Relaxed crystal structures

BeZn2P2 (I41/amd), relaxed in r2SCAN:
{"group": "I4_1/amd", "origin": 2, "cell": {"a": 7.72, "c": 22.155}, "sites": [["Be", "16h", 0, -0.0003, 0.3117], ["Zn", "16h", 0, 0.5437, 0.0655], ["Zn", "16h", 0, 0.0393, 0.5651], ["P", "8e", 0, 0.25, 0.0129], ["P", "8e", 0, 0.25, 0.4879], ["P", "16g", 0.2512, 0.5012, 0.875]]}

Zn4SiP4 (P-4m2), relaxed in r2SCAN:
{"group": "P-4m2", "cell": {"a": 7.734, "c": 11.088}, "sites": [["Zn", "4j", 0.236, 0, 0.1354], ["Zn", "4k", 0.2346, 0.5, 0.1346], ["Zn", "4k", 0.2517, 0.5, 0.8803], ["Zn", "4k", 0.2447, 0.5, 0.6186], ["Si", "4j", 0.2439, 0, 0.6133], ["P", "4h", 0.2421, 0.2421, 0], ["P", "4i", 0.2446, 0.2446, 0.5], ["P", "2e", 0, 0, 0.2661], ["P", "2g", 0, 0.5, 0.2728], ["P", "2f", 0.5, 0.5, 0.2547], ["P", "2g", 0, 0.5, 0.7509]]}

BeZn2P2 (P42/nmc), relaxed in r2SCAN:
{"group": "P4_2/nmc", "origin": 2, "cell": {"a": 7.813, "c": 10.948}, "sites": [["Be", "8g", 0.25, 0.0195, 0.1392], ["Zn", "8g", 0.25, 0.4936, 0.4081], ["Zn", "8g", 0.25, 0.5314, 0.8482], ["P", "4c", 0.75, 0.25, 0.0074], ["P", "4d", 0.25, 0.25, 0.5259], ["P", "8f", 0.0175, 0.9825, 0.25]]}

ZnSbP (P41212), relaxed in r2SCAN:
{"group": "P4_12_12", "cell": {"a": 5.485, "c": 20.176}, "sites": [["Zn", "8b", 0.1678, 0.656, 0.0622], ["P", "8b", 0.0081, 0.9822, 0.1258], ["Sb", "8b", 0.829, 0.3171, 0.0531]]}

ZnSbP (P41), relaxed in r2SCAN:
{"group": "P4_1", "cell": {"a": 5.515, "c": 19.705}, "sites": [["Zn", "4a", 0.1237, 0.1034, 0.059], ["Zn", "4a", 0.328, 0.6621, 0.2036], ["Sb", "4a", 0.9829, 0.4862, 0.1286], ["P", "4a", 0.7884, 0.8247, 0.0602], ["P", "4a", 0.4761, 0.9538, 0.1222], ["Sb", "4a", 0.6275, 0.28, 0.2052]]}

ZnSbP (P41212), relaxed in r2SCAN:
{"group": "P4_12_12", "cell": {"a": 5.54, "c": 19.468}, "sites": [["Zn", "8b", 0.1345, 0.63, 0.0421], ["Sb", "8b", 0.0073, 0.9805, 0.1262], ["P", "8b", 0.8301, 0.3168, 0.0521]]}
